Relaxed surfaces of Zn2Ti8Ir4PtAu3 (Amm2)

Miller indices refer to the conventional cell with roughly a = 4.2 Å, b = 4.2 Å, c = 32.6 Å. A slab's termination, or an adsorbate's site, needn't be the most stable one. Unless it was free, the lattice is the bulk crystal's, which may come from another functional.

A (001) slab (6 Au, 8 Ir, 2 Pt, 16 Ti and 4 Zn atoms), relaxed in r2SCAN with the first 28 atoms held:
36
Lattice="4.1373 0 0 0 4.1377 0 0 0 45.4786" pbc="T T F"
Ir 0 0 11.097
Ir 2.069 2.069 11.055
Ti 2.069 0 12.739
Ti 0 2.069 12.739
Zn 0 0 14.534
Zn 2.069 2.069 14.541
Ti 2.069 0 16.338
Ti 0 2.069 16.337
Ir 0 0 17.99
Ir 2.069 2.069 17.988
Ti 2.069 0 19.774
Ti 0 2.069 19.766
Au 0 0 21.718
Au 2.069 2.069 21.716
Au 0 2.069 23.761
Pt 2.069 0 24.005
Ti 0 0 25.71
Ti 2.069 2.069 25.71
Ir 2.069 0 27.508
Ir 0 2.069 27.466
Ti 2.069 2.069 29.149
Ti 0 0 29.15
Zn 2.069 0 30.945
Zn 0 2.069 30.952
Ti 0 0 32.749
Ti 2.069 2.069 32.747
Ir 2.069 0 34.401
Ir 0 2.069 34.399
Au 2.069 2.069 7.391
Pt 0 0 7.643
Ti 2.069 0 9.293
Ti 0 2.069 9.293
Ti 0 0 36.168
Ti 2.069 2.069 36.168
Au 2.069 0 38.066
Au 0 2.069 38.065

A (001) slab with H added as an adsorbate (12 Au, 1 H, 16 Ir, 4 Pt, 32 Ti and 8 Zn atoms, net moment 0.1 μB), relaxed in r2SCAN with the first 64 atoms held:
73
Lattice="4.1373 4.1377 0 -4.1373 4.1377 0 0 0 45.4786" pbc="T T F"
Au 0 2.069 6.164
Au -2.069 4.138 6.163
Au 2.069 4.138 6.163
Au 0 6.207 6.164
Ti 0 0 8.06
Ti -2.069 2.069 8.061
Ti 2.069 2.069 8.061
Ti 0 4.138 8.06
Ir 0 2.069 9.83
Ir -2.069 4.138 9.828
Ir 2.069 4.138 9.828
Ir 0 6.207 9.83
Ti 0 0 11.479
Ti -2.069 2.069 11.481
Ti 2.069 2.069 11.481
Ti 0 4.138 11.479
Zn 0 2.069 13.276
Zn -2.069 4.138 13.284
Zn 2.069 4.138 13.284
Zn 0 6.207 13.276
Ti 0 0 15.079
Ti -2.069 2.069 15.079
Ti 2.069 2.069 15.079
Ti 0 4.138 15.079
Ir -2.069 4.138 16.721
Ir 2.069 4.138 16.721
Ir 0 2.069 16.763
Ir 0 6.207 16.763
Ti 0 0 18.518
Ti -2.069 2.069 18.518
Ti 2.069 2.069 18.518
Ti 0 4.138 18.518
Pt -2.069 4.138 20.224
Pt 2.069 4.138 20.224
Au 0 2.069 20.468
Au 0 6.207 20.468
Au 0 0 22.511
Au -2.069 2.069 22.513
Au 2.069 2.069 22.513
Au 0 4.138 22.511
Ti 0 2.069 24.463
Ti -2.069 4.138 24.454
Ti 2.069 4.138 24.454
Ti 0 6.207 24.463
Ir 0 0 26.239
Ir -2.069 2.069 26.241
Ir 2.069 2.069 26.241
Ir 0 4.138 26.239
Ti 0 2.069 27.892
Ti -2.069 4.138 27.89
Ti 2.069 4.138 27.89
Ti 0 6.207 27.892
Zn 0 0 29.695
Zn -2.069 2.069 29.687
Zn 2.069 2.069 29.687
Zn 0 4.138 29.695
Ti 0 2.069 31.49
Ti -2.069 4.138 31.489
Ti 2.069 4.138 31.489
Ti 0 6.207 31.49
Ir 0 0 33.132
Ir 0 4.138 33.132
Ir -2.069 2.069 33.174
Ir 2.069 2.069 33.174
Ti 0 2.134 34.915
Ti -2.002 4.137 34.915
Ti 2.002 4.137 34.915
Ti 0 6.139 34.916
Pt -0.002 8.27 36.413
Pt -0.001 4.134 36.64
Au -2.071 6.203 36.809
Au 2.07 6.204 36.808
H -0.012 8.251 38.003

A (001) slab with H added as an adsorbate (12 Au, 1 H, 16 Ir, 4 Pt, 32 Ti and 8 Zn atoms), relaxed in r2SCAN with the first 64 atoms held:
73
Lattice="4.1373 4.1377 0 -4.1373 4.1377 0 0 0 45.4786" pbc="T T F"
Au 0 2.069 6.164
Au -2.069 4.138 6.163
Au 2.069 4.138 6.163
Au 0 6.207 6.164
Ti 0 0 8.06
Ti -2.069 2.069 8.061
Ti 2.069 2.069 8.061
Ti 0 4.138 8.06
Ir 0 2.069 9.83
Ir -2.069 4.138 9.828
Ir 2.069 4.138 9.828
Ir 0 6.207 9.83
Ti 0 0 11.479
Ti -2.069 2.069 11.481
Ti 2.069 2.069 11.481
Ti 0 4.138 11.479
Zn 0 2.069 13.276
Zn -2.069 4.138 13.284
Zn 2.069 4.138 13.284
Zn 0 6.207 13.276
Ti 0 0 15.079
Ti -2.069 2.069 15.079
Ti 2.069 2.069 15.079
Ti 0 4.138 15.079
Ir -2.069 4.138 16.721
Ir 2.069 4.138 16.721
Ir 0 2.069 16.763
Ir 0 6.207 16.763
Ti 0 0 18.518
Ti -2.069 2.069 18.518
Ti 2.069 2.069 18.518
Ti 0 4.138 18.518
Pt -2.069 4.138 20.224
Pt 2.069 4.138 20.224
Au 0 2.069 20.468
Au 0 6.207 20.468
Au 0 0 22.511
Au -2.069 2.069 22.513
Au 2.069 2.069 22.513
Au 0 4.138 22.511
Ti 0 2.069 24.463
Ti -2.069 4.138 24.454
Ti 2.069 4.138 24.454
Ti 0 6.207 24.463
Ir 0 0 26.239
Ir -2.069 2.069 26.241
Ir 2.069 2.069 26.241
Ir 0 4.138 26.239
Ti 0 2.069 27.892
Ti -2.069 4.138 27.89
Ti 2.069 4.138 27.89
Ti 0 6.207 27.892
Zn 0 0 29.695
Zn -2.069 2.069 29.687
Zn 2.069 2.069 29.687
Zn 0 4.138 29.695
Ti 0 2.069 31.49
Ti -2.069 4.138 31.489
Ti 2.069 4.138 31.489
Ti 0 6.207 31.49
Ir 0 0 33.132
Ir 0 4.138 33.132
Ir -2.069 2.069 33.174
Ir 2.069 2.069 33.174
Ti -0.008 2.047 34.905
Ti -2.086 4.139 34.937
Ti 2.09 4.146 34.905
Ti -0.001 6.224 34.937
Pt -0.024 0.024 36.583
Pt -0.014 4.152 36.607
Au -2.068 2.069 36.836
Au 1.988 2.149 36.902
H -0.971 5.114 37.654

A (001) slab with OH added as an adsorbate (12 Au, 1 H, 16 Ir, 1 O, 4 Pt, 32 Ti and 8 Zn atoms, net moment 0.1 μB), relaxed in r2SCAN with the first 64 atoms held:
74
Lattice="4.1373 4.1377 0 -4.1373 4.1377 0 0 0 45.4786" pbc="T T F"
Au -2.069 2.069 6.141
Au 2.069 2.069 6.141
Pt 0 0 6.393
Pt 0 4.138 6.393
Ti 0 2.069 8.043
Ti -2.069 4.138 8.043
Ti 2.069 4.138 8.043
Ti 0 6.207 8.043
Ir 0 0 9.847
Ir -2.069 2.069 9.805
Ir 2.069 2.069 9.805
Ir 0 4.138 9.847
Ti 0 2.069 11.489
Ti -2.069 4.138 11.489
Ti 2.069 4.138 11.489
Ti 0 6.207 11.489
Zn 0 0 13.284
Zn -2.069 2.069 13.291
Zn 2.069 2.069 13.291
Zn 0 4.138 13.284
Ti 0 2.069 15.087
Ti -2.069 4.138 15.088
Ti 2.069 4.138 15.088
Ti 0 6.207 15.087
Ir 0 0 16.74
Ir -2.069 2.069 16.738
Ir 2.069 2.069 16.738
Ir 0 4.138 16.74
Ti 0 2.069 18.516
Ti -2.069 4.138 18.524
Ti 2.069 4.138 18.524
Ti 0 6.207 18.516
Au 0 0 20.468
Au -2.069 2.069 20.466
Au 2.069 2.069 20.466
Au 0 4.138 20.468
Au 0 2.069 22.511
Au 0 6.207 22.511
Pt -2.069 4.138 22.755
Pt 2.069 4.138 22.755
Ti 0 0 24.46
Ti -2.069 2.069 24.46
Ti 2.069 2.069 24.46
Ti 0 4.138 24.46
Ir 0 2.069 26.216
Ir 0 6.207 26.216
Ir -2.069 4.138 26.258
Ir 2.069 4.138 26.258
Ti 0 0 27.9
Ti -2.069 2.069 27.899
Ti 2.069 2.069 27.899
Ti 0 4.138 27.9
Zn 0 2.069 29.702
Zn -2.069 4.138 29.695
Zn 2.069 4.138 29.695
Zn 0 6.207 29.702
Ti 0 0 31.499
Ti -2.069 2.069 31.497
Ti 2.069 2.069 31.497
Ti 0 4.138 31.499
Ir 0 2.069 33.149
Ir 0 6.207 33.149
Ir -2.069 4.138 33.151
Ir 2.069 4.138 33.151
Ti 2.061 2.078 34.904
Ti 0.018 4.121 34.917
Ti -0.056 0.056 34.957
Ti -2.019 2.019 34.962
Au -2.073 4.14 36.79
Au -0.002 6.212 36.789
Au -0.002 2.078 36.891
Au 2.061 4.141 36.892
O 1.179 2.957 38.619
H 0.626 3.51 39.184

A (001) slab with OH added as an adsorbate (12 Au, 1 H, 16 Ir, 1 O, 4 Pt, 32 Ti and 8 Zn atoms), relaxed in r2SCAN with the first 64 atoms held:
74
Lattice="4.1373 4.1377 0 -4.1373 4.1377 0 0 0 45.4786" pbc="T T F"
Au -2.069 2.069 6.141
Au 2.069 2.069 6.141
Pt 0 0 6.393
Pt 0 4.138 6.393
Ti 0 2.069 8.043
Ti -2.069 4.138 8.043
Ti 2.069 4.138 8.043
Ti 0 6.207 8.043
Ir 0 0 9.847
Ir -2.069 2.069 9.805
Ir 2.069 2.069 9.805
Ir 0 4.138 9.847
Ti 0 2.069 11.489
Ti -2.069 4.138 11.489
Ti 2.069 4.138 11.489
Ti 0 6.207 11.489
Zn 0 0 13.284
Zn -2.069 2.069 13.291
Zn 2.069 2.069 13.291
Zn 0 4.138 13.284
Ti 0 2.069 15.087
Ti -2.069 4.138 15.088
Ti 2.069 4.138 15.088
Ti 0 6.207 15.087
Ir 0 0 16.74
Ir -2.069 2.069 16.738
Ir 2.069 2.069 16.738
Ir 0 4.138 16.74
Ti 0 2.069 18.516
Ti -2.069 4.138 18.524
Ti 2.069 4.138 18.524
Ti 0 6.207 18.516
Au 0 0 20.468
Au -2.069 2.069 20.466
Au 2.069 2.069 20.466
Au 0 4.138 20.468
Au 0 2.069 22.511
Au 0 6.207 22.511
Pt -2.069 4.138 22.755
Pt 2.069 4.138 22.755
Ti 0 0 24.46
Ti -2.069 2.069 24.46
Ti 2.069 2.069 24.46
Ti 0 4.138 24.46
Ir 0 2.069 26.216
Ir 0 6.207 26.216
Ir -2.069 4.138 26.258
Ir 2.069 4.138 26.258
Ti 0 0 27.9
Ti -2.069 2.069 27.899
Ti 2.069 2.069 27.899
Ti 0 4.138 27.9
Zn 0 2.069 29.702
Zn -2.069 4.138 29.695
Zn 2.069 4.138 29.695
Zn 0 6.207 29.702
Ti 0 0 31.499
Ti -2.069 2.069 31.497
Ti 2.069 2.069 31.497
Ti 0 4.138 31.499
Ir 0 2.069 33.149
Ir 0 6.207 33.149
Ir -2.069 4.138 33.151
Ir 2.069 4.138 33.151
Ti 0 0 34.878
Ti -2.069 2.069 34.923
Ti 2.069 2.069 34.923
Ti 0 4.138 35
Au 0 2.067 36.836
Au -2.07 4.138 36.837
Au 2.07 4.138 36.837
Au 0 6.208 36.836
O 0 0 38.314
H 0 0 39.28
